ScAgGa (Immm)

The starting structure is a guess, made by putting other elements into another crystal's structure, and relaxing or resizing it with learned potentials.

How was it computed?
We optimised the atoms and lattice with plane-wave PBEsol, keeping the symmetry. For comparison we relaxed it with the machine-learned potential SevenNet-l3i5.

Computing times, on virtual CPUs of a shared AMD EPYC server
Method | k-points | One run
PBEsol | 9×9×8 | 66 s on 1 CPU
r2SCAN | 9×9×8 | 62 s on 1 CPU
HSE06 | 7×7×7 | 54 s on 4 CPUs
SevenNet-l3i5 | n/a | under 1 s on 1 CPU
One run is the wall time to compute the 6-atom cell from scratch, at fixed geometry with those k-points, plus any analysis of its bands, orbitals and charges, which differs between methods.

PBEsol: This metal's phonons change too much with the k-mesh or smearing to give. The plasma energy is the unscreened one, from the bands' slopes on the Fermi surface, which was sampled on a fine grid of its own, and not on the k-mesh. It is not the plasmon's energy, which is shifted by transitions between bands. Among metals that have been measured, Drude fits to optical data mostly come within 10% of such values for simple and noble metals. They are up to about 40% lower for transition metals and their compounds, and lower still for strongly correlated ones. The mean over directions is a root mean square. The product ρλ of resistivity and mean free path follows from the Fermi surface alone, which was sampled on a fine grid of its own, and not on the k-mesh. It assumes one mean free path λ for all electrons, and gives neither ρ nor λ by itself. The smaller it is, the less resistivity a thin film's or wire's surfaces add. As a guide to real films it is rough: among metals that have been measured, fits to resistivity against thickness match it for some, and are larger for most, at times tenfold. The mean over directions is a harmonic one.

Where are the atoms?
The crystal is orthorhombic (Immm). Its primitive cell in extended XYZ format, in Å:
6
Lattice="4.9652 -2.2253 0.0756 4.9652 2.2253 0.0756 -3.9723 0 4.7898" pbc="T T T"
Sc -0.983 0 1.185
Sc -2.989 0 3.605
Ga 2.01 0 1.667
Ga 3.949 0 3.275
Ag -0.041 0 4.008
Ag 5.999 0 0.933

What does the calculation predict?
Method | Formation energy (eV/atom) | Volume per atom (Å³) | Drude plasma energy (mean over directions), in eV | Resistivity times mean free path, ρλ (mean over directions), in 10⁻¹⁶ Ω m²
PBEsol | −0.463 | 17.86 | 5.12 | 10.3
SevenNet-l3i5 | −0.431 | 18.76 | n/a | n/a

It has no band gap in PBEsol, and the states at the Fermi level are mainly Sc d. It has none in HSE06 either.

What is known of its stability?
At 0 K, PBEsol finds an imaginary vibration in a supercell of 384 atoms, which may only come from too few k-points.